Relaxed structures: P63/mmc PtSb(10-11) on Fd-3m C(111)

1 cell of PtSb(10-11) on 5 of C(111), with [1-210] along [1-21]; the film is strained by +4.8% and −4.6% in the plane and +0.5% along its normal. The learned potential PET-MAD placed the film on the substrate, for up to three pairs of terminations. DFT then relaxed up to 6 Å on each side of the interface, with the rest of the substrate held and the rest of the film rigid, and the same atoms of each slab alone.

The interface (70 C, 5 H, 8 Pt and 8 Sb atoms), relaxed in r2SCAN+rVV10:
91
Lattice="0 4.3586 0 -6.2911 -2.1793 0 0 0 40.32" pbc="T T F"
H -5.031 -1.453 7.148
H -6.29 0.726 7.148
H -3.773 0.726 7.148
H -1.257 0.726 7.148
H -2.515 2.905 7.148
C -5.032 -1.453 8.248
C -3.774 0.726 8.248
C -1.258 0.726 8.248
C -2.516 2.905 8.248
C 0 2.905 8.248
C -6.29 -0.727 8.732
C -3.774 -0.727 8.732
C -5.032 1.452 8.732
C -2.516 1.452 8.732
C -1.258 3.631 8.732
C -3.775 -0.727 10.274
C -5.033 1.453 10.274
C -2.516 1.453 10.274
C 0 1.452 10.274
C -1.258 3.632 10.274
C -5.033 0 10.786
C -2.516 0 10.786
C -3.774 2.179 10.786
C -1.258 2.179 10.786
C 0 4.358 10.786
C -5.033 0 12.324
C -2.517 0 12.324
C 0 0 12.324
C -3.775 2.179 12.324
C -1.258 2.179 12.324
C -5.033 -1.453 12.838
C -3.775 0.726 12.838
C -1.258 0.726 12.838
C -2.517 2.906 12.838
C 0 2.906 12.838
C -5.033 -1.453 14.379
C -3.775 0.726 14.379
C -1.258 0.726 14.379
C -2.517 2.906 14.379
C 0 2.906 14.379
C -3.775 -0.726 14.892
C -5.033 1.453 14.892
C -2.517 1.453 14.892
C 0 1.453 14.892
C -1.258 3.632 14.892
C -3.775 -0.726 16.433
C -5.033 1.453 16.433
C -2.517 1.453 16.433
C 0 1.453 16.433
C -1.258 3.632 16.433
C -5.033 0 16.947
C -2.517 0 16.947
C 0 0 16.947
C -3.775 2.179 16.947
C -1.258 2.179 16.947
C -5.026 -0.003 18.485
C -2.516 0.002 18.506
C 0 0.003 18.481
C -3.775 2.18 18.513
C -1.265 2.179 18.482
C 0 2.905 18.929
C -5.032 -1.455 19.016
C -3.775 0.725 19.02
C -1.257 0.726 19.01
C -2.519 2.913 19.019
C -0.001 2.907 20.407
C -3.792 0.718 20.623
C -1.255 0.726 20.616
C -2.511 2.906 20.616
C -5.044 -1.452 20.651
C -5.089 1.424 21.017
C -0.009 1.5 20.997
C -1.206 3.605 21.012
C -3.777 -0.725 21.134
C -2.525 1.454 21.062
Pt -0.031 2.755 22.734
Sb -2.446 1.789 23.276
Pt -3.846 -0.462 23.375
Sb -5.979 -1.706 24.175
Pt -2.099 0.215 25.471
Sb -4.409 0.165 26.632
Pt -6.066 -1.957 26.854
Sb -1.514 2.388 27.087
Pt -3.872 2.305 28.374
Sb -6.183 -2.054 29.746
Pt -1.614 2.306 29.916
Sb -3.303 0.127 30.062
Pt -5.644 0.122 31.435
Pt -3.225 0.128 32.704
Sb -1.725 2.308 32.733
Sb -4.928 2.307 33.092

The slab of Fd-3m C(111) alone (70 C and 5 H atoms), relaxed in r2SCAN+rVV10:
75
Lattice="0 4.3586 0 -6.2911 -2.1793 0 0 0 28" pbc="T T F"
H -5.031 -1.453 7.023
H -6.29 0.726 7.023
H -3.773 0.726 7.023
H -1.257 0.726 7.023
H -2.515 2.905 7.023
C -5.032 -1.453 8.123
C -3.774 0.726 8.123
C -1.258 0.726 8.123
C -2.516 2.905 8.123
C 0 2.905 8.123
C -6.29 -0.727 8.607
C -3.774 -0.727 8.607
C -5.032 1.452 8.607
C -2.516 1.452 8.607
C -1.258 3.631 8.607
C -3.775 -0.727 10.149
C -5.033 1.453 10.149
C -2.516 1.453 10.149
C 0 1.452 10.149
C -1.258 3.632 10.149
C -5.033 0 10.662
C -2.516 0 10.662
C -3.774 2.179 10.662
C -1.258 2.179 10.662
C 0 4.358 10.662
C -5.033 0 12.199
C -2.517 0 12.199
C 0 0 12.199
C -3.775 2.179 12.199
C -1.258 2.179 12.199
C -5.033 -1.453 12.713
C -3.775 0.726 12.713
C -1.258 0.726 12.713
C -2.517 2.906 12.713
C 0 2.906 12.713
C -5.033 -1.453 14.254
C -3.775 0.726 14.254
C -1.258 0.726 14.254
C -2.517 2.906 14.254
C 0 2.906 14.254
C -3.775 -0.726 14.768
C -5.033 1.453 14.768
C -2.517 1.453 14.768
C 0 1.453 14.768
C -1.258 3.632 14.768
C -3.775 -0.726 16.309
C -5.033 1.453 16.309
C -2.517 1.453 16.309
C 0 1.453 16.309
C -1.258 3.632 16.309
C -5.033 0 16.823
C -2.517 0 16.823
C 0 0 16.823
C -3.775 2.179 16.823
C -1.258 2.179 16.823
C -5.031 -0.002 18.378
C -2.516 -0.003 18.384
C -3.777 2.181 18.382
C -1.259 2.178 18.377
C -0.002 4.354 18.377
C -5.038 -1.455 18.86
C -3.775 0.728 18.862
C -1.257 0.726 18.86
C -2.515 2.902 18.866
C 0 2.899 18.859
C -5.021 -1.46 20.541
C -6.279 0.717 20.539
C -2.506 2.896 20.55
C -3.767 0.717 20.562
C -1.251 0.718 20.552
C -6.28 -0.736 20.81
C -3.763 -0.739 20.821
C -5.023 1.447 20.815
C -2.509 1.444 20.822
C -1.249 3.622 20.809

The strained slab of P63/mmc PtSb(10-11) alone (8 Pt and 8 Sb atoms), relaxed in r2SCAN+rVV10:
16
Lattice="0 4.3586 0 -6.2911 -2.1793 0 0 0 24" pbc="T T F"
Pt -0.573 2.169 6.891
Sb -3.015 2.05 7.458
Pt -4.406 -0.163 8.037
Sb -6.168 2.156 8.031
Pt -2.204 0.476 9.521
Sb -4.513 0.252 10.729
Pt -6.136 -1.95 10.782
Sb -1.601 2.524 11.104
Pt -3.983 2.499 12.399
Sb -0.003 0.319 13.771
Pt -1.725 2.5 13.941
Sb -3.415 0.321 14.087
Pt -5.755 0.316 15.46
Pt -3.337 0.322 16.729
Sb -1.836 2.502 16.758
Sb -5.04 2.501 17.117

The interface (70 C, 5 H, 8 Pt and 8 Sb atoms), relaxed in r2SCAN+rVV10:
91
Lattice="0 4.3586 0 -6.2911 -2.1793 0 0 0 40.32" pbc="T T F"
H -5.031 -1.453 7.056
H -6.29 0.726 7.056
H -3.773 0.726 7.056
H -1.257 0.726 7.056
H -2.515 2.905 7.056
C -5.032 -1.453 8.157
C -3.774 0.726 8.157
C -1.258 0.726 8.157
C -2.516 2.905 8.157
C 0 2.905 8.157
C -6.29 -0.727 8.641
C -3.774 -0.727 8.641
C -5.032 1.452 8.641
C -2.516 1.452 8.641
C -1.258 3.631 8.641
C -3.775 -0.727 10.183
C -5.033 1.453 10.183
C -2.516 1.453 10.183
C 0 1.452 10.183
C -1.258 3.632 10.183
C -5.033 0 10.695
C -2.516 0 10.695
C -3.774 2.179 10.695
C -1.258 2.179 10.695
C 0 4.358 10.695
C -5.033 0 12.233
C -2.517 0 12.233
C 0 0 12.233
C -3.775 2.179 12.233
C -1.258 2.179 12.233
C -5.033 -1.453 12.746
C -3.775 0.726 12.746
C -1.258 0.726 12.746
C -2.517 2.906 12.746
C 0 2.906 12.746
C -5.033 -1.453 14.287
C -3.775 0.726 14.287
C -1.258 0.726 14.287
C -2.517 2.906 14.287
C 0 2.906 14.287
C -3.775 -0.726 14.801
C -5.033 1.453 14.801
C -2.517 1.453 14.801
C 0 1.453 14.801
C -1.258 3.632 14.801
C -3.775 -0.726 16.342
C -5.033 1.453 16.342
C -2.517 1.453 16.342
C 0 1.453 16.342
C -1.258 3.632 16.342
C -5.033 0 16.856
C -2.517 0 16.856
C 0 0 16.856
C -3.775 2.179 16.856
C -1.258 2.179 16.856
C -6.285 -2.173 18.399
C -5.03 0.002 18.415
C -2.517 -0.002 18.392
C -3.778 2.18 18.409
C -1.256 2.183 18.391
C -5.03 -1.447 18.933
C -6.289 0.734 18.898
C -3.773 0.724 18.925
C -1.255 0.726 18.87
C -2.522 2.907 18.893
C -1.248 0.717 20.409
C -5.035 -1.443 20.547
C -3.766 0.726 20.52
C -2.509 2.91 20.463
C -0.008 2.908 20.504
C -1.257 3.64 20.819
C -2.477 1.453 20.907
C -3.752 -0.726 21.027
C -5.041 1.452 20.98
C -0.035 1.457 20.959
Sb -1.476 1.583 22.884
Pt -3.506 -0.76 23.199
Sb -4.891 1.44 23.227
Pt -0.965 3.813 24.286
Sb -3.326 -0.873 25.876
Pt -5.274 1.023 26.132
Sb -0.483 1.092 26.352
Pt -2.888 1.375 27.448
Sb -5.25 1.199 28.887
Pt -0.665 1.198 29.104
Sb -2.354 3.378 29.258
Pt -4.684 -0.978 30.574
Sb -0.718 1.191 31.941
Pt -2.43 3.369 32.027
Sb -3.951 1.192 32.412
Pt -0.038 3.37 33.186

The strained slab of P63/mmc PtSb(10-11) alone (8 Pt and 8 Sb atoms), relaxed in r2SCAN+rVV10:
16
Lattice="0 4.3586 0 -6.2911 -2.1793 0 0 0 24" pbc="T T F"
Sb -1.801 1.212 6.851
Sb -4.986 1.215 7.16
Pt -3.475 -0.966 7.292
Pt -1.038 3.402 8.505
Sb -3.332 -0.977 9.932
Pt -5.02 1.2 9.971
Sb -0.459 1.214 10.169
Pt -2.803 1.209 11.559
Sb -5.161 1.215 12.859
Pt -0.576 1.214 13.076
Sb -2.266 3.394 13.23
Pt -4.595 -0.962 14.546
Sb -0.63 1.206 15.913
Pt -2.341 3.385 16
Sb -3.863 1.208 16.384
Pt -6.241 1.207 17.158
